Relaxed crystal structures

KDyS2 (R-3m), relaxed in r2SCAN:
{"group": "R-3m", "cell": {"a": 4.035, "c": 21.944}, "sites": [["K", "3a", 0, 0, 0], ["Dy", "3b", 0, 0, 0.5], ["S", "6c", 0, 0, 0.2342]]}

CsPrS2 (R-3m), relaxed in r2SCAN:
{"group": "R-3m", "cell": {"a": 4.271, "c": 24.323}, "sites": [["Cs", "3a", 0, 0, 0], ["Pr", "3b", 0, 0, 0.5], ["S", "6c", 0, 0, 0.2295]]}

RbSmS2 (R-3m), relaxed in r2SCAN:
{"group": "R-3m", "cell": {"a": 4.153, "c": 23.022}, "sites": [["Rb", "3a", 0, 0, 0], ["Sm", "3b", 0, 0, 0.5], ["S", "6c", 0, 0, 0.232]]}
